Relaxed structures: P-3m1 HfTe2(0001) on P-62m CaAgAs(0001)

6 cells of HfTe2(0001) on 2 of CaAgAs(0001), with [1-100] along [2-1-10]; the film is strained by +4.6% and +4.6% in the plane and −3.9% along its normal. The learned potential PET-MAD placed the film on the substrate, for up to three pairs of terminations. DFT then relaxed up to 6 Å on each side of the interface, with the rest of the substrate held and the rest of the film rigid, and the same atoms of each slab alone.

The interface (36 Ag, 36 As, 36 Ca, 12 Hf and 24 Te atoms), relaxed in r2SCAN+rVV10:
144
Lattice="-3.5902 6.2184 0 -10.7706 -6.2184 0 0 0 51.2" pbc="T T F"
As -14.301 -0.1 6.695
Ca -11.475 0.135 7.106
Ca -1.375 2.375 7.115
Ca -5.15 3.79 7.105
As -10.74 -2.059 8.898
As -3.619 2.053 8.899
Ag -9.848 -4.669 9.017
As -7.163 -4.124 8.98
As -3.618 -2.079 8.982
Ag -13.475 -1.53 8.971
Ag -1.806 -0.023 9.025
Ag -6.241 -1.631 9.079
Ag -9.01 0.036 9.172
Ag -6.297 1.601 9.171
As -7.157 -0.042 11.043
Ca -8.676 -2.614 11.08
Ca -11.415 0.011 11.124
Ca -4.171 -0.016 11.082
As -0.014 0.021 11.122
Ca -8.669 2.573 11.121
Ca -1.507 2.605 11.092
Ca -5.076 3.668 11.123
Ag -9.875 -4.667 13.223
As -7.18 -4.146 13.223
As -10.771 -2.073 13.223
As -3.59 -2.073 13.223
Ag -6.284 -1.552 13.223
Ag -8.972 0 13.223
Ag -1.792 0 13.223
Ag -6.284 1.552 13.223
As -3.59 2.073 13.223
Ag -2.694 4.667 13.223
Ca -8.666 -2.573 15.355
Ca -11.389 0 15.355
As -7.18 0 15.355
Ca -4.209 0 15.355
As 0 0 15.355
Ca -8.666 2.573 15.355
Ca -1.486 2.573 15.355
Ca -5.076 3.645 15.355
Ag -9.875 -4.667 17.487
As -7.18 -4.146 17.487
As -10.771 -2.073 17.487
As -3.59 -2.073 17.487
Ag -6.284 -1.552 17.487
Ag -8.972 0 17.487
Ag -1.792 0 17.487
Ag -6.284 1.552 17.487
As -3.59 2.073 17.487
Ag -2.694 4.667 17.487
Ca -8.666 -2.573 19.619
Ca -11.389 0 19.619
As -7.18 0 19.619
Ca -4.209 0 19.619
As 0 0 19.619
Ca -8.666 2.573 19.619
Ca -1.486 2.573 19.619
Ca -5.076 3.645 19.619
Ag -9.875 -4.667 21.751
As -7.18 -4.146 21.751
As -10.771 -2.073 21.751
As -3.59 -2.073 21.751
Ag -6.284 -1.552 21.751
Ag -8.972 0 21.751
Ag -1.792 0 21.751
Ag -6.284 1.552 21.751
As -3.59 2.073 21.751
Ag -2.694 4.667 21.751
Ca -8.666 -2.573 23.883
Ca -11.389 0 23.883
As -7.18 0 23.883
Ca -4.209 0 23.883
As 0 0 23.883
Ca -8.666 2.573 23.883
Ca -1.486 2.573 23.883
Ca -5.076 3.645 23.883
Ag -9.875 -4.667 26.015
As -7.18 -4.146 26.015
As -10.771 -2.073 26.015
As -3.59 -2.073 26.015
Ag -6.284 -1.552 26.015
Ag -8.972 0 26.015
Ag -1.792 0 26.015
Ag -6.284 1.552 26.015
As -3.59 2.073 26.015
Ag -2.694 4.667 26.015
As -7.187 0.01 28.122
Ca -8.682 -2.562 28.154
Ca -11.419 -0.022 28.165
Ca -4.211 0.019 28.154
Ca -8.657 2.558 28.153
Ca -1.489 2.578 28.155
Ca -5.042 3.66 28.165
As -3.588 6.214 28.167
Ag -9.894 -4.614 30.118
Ag -6.222 -1.659 30.119
Ag -1.828 0.043 30.118
As -10.827 -2.087 30.249
Ag -9.148 -0.021 30.169
Ag -6.181 1.692 30.167
As -3.551 2.114 30.249
Ag -2.664 4.613 30.201
As -7.223 -4.157 30.299
As -3.559 -2.042 30.299
As -7.163 -0.032 31.902
Ca -8.744 -2.409 32.203
Ca -4.314 0.15 32.202
Ca -8.562 2.393 32.199
Te -9.579 -4.234 34.648
Te -9.565 -0.048 34.639
Te -2.32 -0.045 34.649
Te -5.954 2.035 34.639
Te -2.375 4.105 34.573
Te -5.974 -2.099 34.676
Hf -11.977 -0.091 36.331
Hf -1.217 2.1 36.319
Hf -4.71 4.102 36.331
Hf -8.408 -2.122 36.362
Hf -4.736 -0.004 36.362
Hf -8.341 2.001 36.378
Te -10.768 -2.114 38.012
Te -7.148 -0.063 37.994
Te -10.768 2.018 37.962
Te -3.564 2.044 38.013
Te -7.141 4.11 37.962
Te -3.592 6.211 37.971
Te -9.544 -4.203 41.267
Te -5.954 -2.131 41.267
Te -9.544 -0.058 41.267
Te -2.364 -0.058 41.267
Te -5.954 2.015 41.267
Te -2.364 4.088 41.267
Hf -8.345 -2.135 42.923
Hf -11.935 -0.063 42.923
Hf -4.754 -0.063 42.923
Hf -8.345 2.01 42.923
Hf -1.164 2.01 42.923
Hf -4.754 4.083 42.923
Te -10.741 -2.13 44.584
Te -7.151 -0.058 44.584
Te -10.741 2.015 44.584
Te -3.561 2.015 44.584
Te -7.151 4.088 44.584
Te -3.561 6.161 44.584

The strained slab of P-3m1 HfTe2(0001) alone (12 Hf and 24 Te atoms), relaxed in r2SCAN+rVV10:
36
Lattice="-3.5902 6.2184 0 -10.7706 -6.2184 0 0 0 23.04" pbc="T T F"
Te -9.557 -4.182 6.548
Te -5.967 -2.11 6.548
Te -9.557 -0.037 6.548
Te -2.377 -0.036 6.548
Te -5.967 2.036 6.548
Te -2.377 4.109 6.548
Hf -8.361 -2.106 8.219
Hf -11.952 -0.034 8.219
Hf -4.771 -0.033 8.219
Hf -8.362 2.039 8.219
Hf -1.181 2.04 8.219
Hf -4.772 4.112 8.219
Te -10.757 -2.103 9.886
Te -7.167 -0.031 9.886
Te -10.757 2.042 9.886
Te -3.577 2.043 9.885
Te -7.167 4.115 9.886
Te -3.577 6.188 9.886
Te -9.552 -4.178 13.14
Te -13.142 -2.106 13.14
Te -5.962 -2.106 13.14
Te -9.552 -0.033 13.14
Te -2.372 -0.033 13.14
Te -5.962 2.04 13.14
Hf -11.943 -4.183 14.796
Hf -8.352 -2.11 14.796
Hf -11.943 -0.037 14.796
Hf -4.762 -0.037 14.796
Hf -8.352 2.035 14.796
Hf -4.762 4.108 14.796
Te -10.749 -2.105 16.457
Te -14.339 -0.032 16.457
Te -7.159 -0.032 16.457
Te -10.749 2.04 16.457
Te -3.569 2.04 16.457
Te -7.159 4.113 16.457
